Relaxed structures from a DFT study of GeH4 adsorbed on bare TiN(100)

They can include metastable forms and reference structures, such as a clean host or a free molecule. Learned potentials proposed many of the starting structures, and made any amorphous part.

A slab (GeH4N52Ti52), relaxed in r2SCAN+rVV10 with the first 52 atoms held:
109
Lattice="10.77 0 0 0 10.77 0 0 0 23" pbc="T T F"
N 0 0 5
Ti 2.071 0.414 5
N 4.142 0.828 5
Ti 6.213 1.243 5
N 8.285 1.657 5
Ti 10.356 2.071 5
N 1.657 2.485 5
Ti 3.728 2.9 5
N 5.799 3.314 5
Ti 7.87 3.728 5
N 9.941 4.142 5
Ti 1.243 4.557 5
N 3.314 4.971 5
Ti 5.385 5.385 5
N 7.456 5.799 5
Ti 9.527 6.213 5
N 0.828 6.628 5
Ti 2.9 7.042 5
N 4.971 7.456 5
Ti 7.042 7.87 5
N 9.113 8.285 5
Ti 0.414 8.699 5
N 2.485 9.113 5
Ti 4.557 9.527 5
N 6.628 9.941 5
Ti 8.699 10.356 5
Ti 0 0 7.112
N 2.071 0.414 7.112
Ti 4.142 0.828 7.112
N 6.213 1.243 7.112
Ti 8.285 1.657 7.112
N 10.356 2.071 7.112
Ti 1.657 2.485 7.112
N 3.728 2.9 7.112
Ti 5.799 3.314 7.112
N 7.87 3.728 7.112
Ti 9.941 4.142 7.112
N 1.243 4.557 7.112
Ti 3.314 4.971 7.112
N 5.385 5.385 7.112
Ti 7.456 5.799 7.112
N 9.527 6.213 7.112
Ti 0.828 6.628 7.112
N 2.9 7.042 7.112
Ti 4.971 7.456 7.112
N 7.042 7.87 7.112
Ti 9.113 8.285 7.112
N 0.414 8.699 7.112
Ti 2.485 9.113 7.112
N 4.557 9.527 7.112
Ti 6.628 9.941 7.112
N 8.699 10.356 7.112
N 0 -0.001 9.239
Ti 2.071 0.413 9.221
N 4.142 0.828 9.239
Ti 6.214 1.242 9.221
N 8.285 1.656 9.239
Ti 10.356 2.071 9.218
N 1.656 2.487 9.239
Ti 3.728 2.9 9.221
N 5.799 3.314 9.239
Ti 7.87 3.729 9.22
N 9.941 4.144 9.24
Ti 1.242 4.563 9.227
N 3.313 4.971 9.24
Ti 5.383 5.386 9.22
N 7.456 5.8 9.24
Ti 9.531 6.22 9.227
N 0.828 6.627 9.236
Ti 2.893 7.041 9.226
N 4.971 7.456 9.24
Ti 7.049 7.872 9.227
N 9.113 8.284 9.235
Ti 0.409 8.692 9.232
N 2.485 9.113 9.239
Ti 4.558 9.527 9.22
N 6.629 9.941 9.24
Ti 8.7 10.35 9.227
Ti 0.001 0.007 11.228
Ti 4.142 0.83 11.229
Ti 8.285 1.656 11.229
Ti 1.657 2.487 11.229
Ti 5.8 3.314 11.229
Ti 9.941 4.139 11.229
Ti 3.315 4.971 11.231
Ti 7.453 5.798 11.229
Ti 0.827 6.628 11.249
Ti 4.972 7.456 11.23
Ti 9.113 8.283 11.249
Ti 2.491 9.116 11.228
Ti 6.627 9.941 11.231
N 2.073 0.416 11.384
N 6.213 1.243 11.383
N 10.356 2.072 11.383
N 3.729 2.9 11.383
N 7.869 3.727 11.383
N 1.244 4.552 11.383
N 5.384 5.384 11.383
N 9.522 6.206 11.365
N 2.903 7.045 11.385
N 7.037 7.868 11.385
N 0.419 8.706 11.368
N 4.558 9.529 11.383
N 8.699 10.361 11.384
H 0.615 6.714 13.583
H 9.273 8.126 13.581
Ge 10.606 7.834 14.288
H 0.678 9.095 14.373
H 10.26 7.322 15.687

A slab (GeH4N52Ti52), relaxed in rev-vdW-DF2 with the first 52 atoms held:
109
Lattice="10.7851 0 0 0 10.7851 0 0 0 23.0322" pbc="T T F"
N 0 0 5.007
Ti 2.074 0.415 5.007
N 4.148 0.829 5.007
Ti 6.222 1.245 5.007
N 8.297 1.659 5.007
Ti 10.37 2.074 5.007
N 1.659 2.489 5.007
Ti 3.733 2.904 5.007
N 5.807 3.319 5.007
Ti 7.881 3.733 5.007
N 9.955 4.148 5.007
Ti 1.245 4.563 5.007
N 3.319 4.978 5.007
Ti 5.393 5.393 5.007
N 7.466 5.807 5.007
Ti 9.54 6.222 5.007
N 0.829 6.637 5.007
Ti 2.904 7.052 5.007
N 4.978 7.466 5.007
Ti 7.052 7.881 5.007
N 9.126 8.297 5.007
Ti 0.415 8.711 5.007
N 2.489 9.126 5.007
Ti 4.563 9.54 5.007
N 6.637 9.955 5.007
Ti 8.711 10.37 5.007
Ti 0 0 7.122
N 2.074 0.415 7.122
Ti 4.148 0.829 7.122
N 6.222 1.245 7.122
Ti 8.297 1.659 7.122
N 10.37 2.074 7.122
Ti 1.659 2.489 7.122
N 3.733 2.904 7.122
Ti 5.807 3.319 7.122
N 7.881 3.733 7.122
Ti 9.955 4.148 7.122
N 1.245 4.563 7.122
Ti 3.319 4.978 7.122
N 5.393 5.393 7.122
Ti 7.466 5.807 7.122
N 9.54 6.222 7.122
Ti 0.829 6.637 7.122
N 2.904 7.052 7.122
Ti 4.978 7.466 7.122
N 7.052 7.881 7.122
Ti 9.126 8.297 7.122
N 0.415 8.711 7.122
Ti 2.489 9.126 7.122
N 4.563 9.54 7.122
Ti 6.637 9.955 7.122
N 8.711 10.37 7.122
N 0 0.001 9.249
Ti 2.07 0.408 9.237
Ti 6.224 1.244 9.228
Ti 10.371 2.068 9.236
Ti 3.734 2.903 9.229
Ti 7.881 3.733 9.229
Ti 1.244 4.564 9.227
Ti 5.392 5.393 9.23
Ti 9.54 6.223 9.23
Ti 2.902 7.057 9.236
Ti 7.051 7.882 9.229
Ti 0.42 8.718 9.241
N 2.489 9.126 9.249
Ti 4.556 9.539 9.235
Ti 8.717 10.371 9.235
N 4.148 0.829 9.253
N 8.297 1.659 9.254
N 1.659 2.488 9.253
N 5.807 3.318 9.253
N 9.956 4.147 9.253
N 3.318 4.979 9.253
N 7.466 5.807 9.253
N 0.829 6.638 9.252
N 4.977 7.467 9.254
N 9.126 8.296 9.253
N 6.637 9.955 9.254
Ti 4.151 0.831 11.243
Ti 8.295 1.659 11.245
Ti 1.66 2.493 11.243
Ti 5.807 3.319 11.244
Ti 9.955 4.146 11.244
Ti 3.319 4.978 11.244
Ti 7.467 5.806 11.244
Ti 0.829 6.631 11.242
Ti 4.979 7.466 11.246
Ti 9.121 8.294 11.243
Ti 6.636 9.956 11.244
Ti 0.001 0 11.262
Ti 2.489 9.127 11.262
N 2.079 0.422 11.38
N 6.223 1.245 11.397
N 10.369 2.079 11.398
N 3.734 2.905 11.398
N 7.881 3.733 11.398
N 1.244 4.563 11.398
N 5.392 5.392 11.398
N 9.539 6.221 11.398
N 2.904 7.047 11.398
N 7.051 7.88 11.398
N 0.411 8.704 11.385
N 4.568 9.542 11.398
N 8.707 10.368 11.399
H 2.337 9.29 13.613
H 0.216 10.711 13.618
Ge 1.006 9.594 14.35
H 0.155 8.323 14.45
H 1.371 10.13 15.75

A slab (GeH4N52Ti52), relaxed in vdW-DF2 with the first 52 atoms held:
109
Lattice="11.0371 0 0 0 11.0371 0 0 0 23.5704" pbc="T T F"
N 0 0 5.124
Ti 2.122 0.424 5.124
N 4.245 0.849 5.124
Ti 6.367 1.274 5.124
N 8.491 1.698 5.124
Ti 10.613 2.122 5.124
N 1.698 2.547 5.124
Ti 3.821 2.972 5.124
N 5.943 3.396 5.124
Ti 8.065 3.821 5.124
N 10.188 4.245 5.124
Ti 1.274 4.67 5.124
N 3.396 5.094 5.124
Ti 5.519 5.519 5.124
N 7.641 5.943 5.124
Ti 9.763 6.367 5.124
N 0.849 6.792 5.124
Ti 2.972 7.217 5.124
N 5.094 7.641 5.124
Ti 7.217 8.065 5.124
N 9.339 8.491 5.124
Ti 0.424 8.915 5.124
N 2.547 9.339 5.124
Ti 4.67 9.763 5.124
N 6.792 10.188 5.124
Ti 8.915 10.613 5.124
Ti 0 0 7.288
N 2.122 0.424 7.288
Ti 4.245 0.849 7.288
N 6.367 1.274 7.288
Ti 8.491 1.698 7.288
N 10.613 2.122 7.288
Ti 1.698 2.547 7.288
N 3.821 2.972 7.288
Ti 5.943 3.396 7.288
N 8.065 3.821 7.288
Ti 10.188 4.245 7.288
N 1.274 4.67 7.288
Ti 3.396 5.094 7.288
N 5.519 5.519 7.288
Ti 7.641 5.943 7.288
N 9.763 6.367 7.288
Ti 0.849 6.792 7.288
N 2.972 7.217 7.288
Ti 5.094 7.641 7.288
N 7.217 8.065 7.288
Ti 9.339 8.491 7.288
N 0.424 8.915 7.288
Ti 2.547 9.339 7.288
N 4.67 9.763 7.288
Ti 6.792 10.188 7.288
N 8.915 10.613 7.288
Ti 6.369 1.273 9.447
Ti 3.821 2.971 9.448
Ti 8.065 3.82 9.448
Ti 1.273 4.67 9.445
Ti 5.518 5.519 9.448
Ti 9.763 6.368 9.448
Ti 7.215 8.066 9.447
N 0 0.001 9.476
Ti 2.118 0.419 9.456
N 4.245 0.849 9.48
N 8.491 1.698 9.48
Ti 10.613 2.117 9.454
N 1.698 2.546 9.48
N 5.943 3.396 9.479
N 10.188 4.244 9.48
N 3.396 5.095 9.48
N 7.641 5.943 9.479
N 0.849 6.793 9.479
Ti 2.97 7.221 9.453
N 5.094 7.641 9.48
N 9.339 8.49 9.48
Ti 0.429 8.921 9.459
N 2.548 9.339 9.476
Ti 4.664 9.763 9.453
N 6.792 10.188 9.481
Ti 8.92 10.613 9.453
Ti 11.035 0.003 11.528
Ti 4.248 0.851 11.514
Ti 8.487 1.698 11.516
Ti 1.7 2.551 11.514
Ti 5.942 3.397 11.515
Ti 10.188 4.243 11.515
Ti 3.396 5.096 11.515
Ti 7.642 5.941 11.515
Ti 0.847 6.786 11.513
Ti 5.097 7.64 11.516
Ti 9.334 8.487 11.513
Ti 2.551 9.338 11.527
Ti 6.791 10.188 11.516
N 2.126 0.429 11.642
N 0.422 8.91 11.646
N 6.368 1.274 11.653
N 10.612 2.126 11.653
N 3.821 2.972 11.653
N 8.065 3.821 11.652
N 1.273 4.669 11.653
N 5.519 5.518 11.652
N 9.763 6.366 11.653
N 2.972 7.213 11.654
N 7.216 8.064 11.653
N 4.673 9.765 11.654
N 8.912 10.611 11.654
H 2.324 9.501 14.118
H 0.23 10.905 14.107
Ge 1.033 9.845 14.902
H 0.18 8.576 15.07
H 1.42 10.434 16.273
